Relaxed crystal structures

YPdSb (P63mc), relaxed in r2SCAN+rVV10:
{"group": "P6_3mc", "cell": {"a": 4.558, "c": 7.401}, "sites": [["Y", "2a", 0, 0, 0], ["Pd", "2b", "1/3", "2/3", 0.3322], ["Sb", "2b", "1/3", "2/3", 0.7263]]}

YPdSb (Pnma), relaxed in r2SCAN+rVV10:
{"group": "Pnma", "cell": {"a": 7.365, "b": 4.41, "c": 8.064}, "sites": [["Y", "4c", -0.0166, 0.25, 0.7014], ["Pd", "4c", 0.3587, 0.25, 0.4331], ["Sb", "4c", 0.2419, 0.25, 0.1099]]}
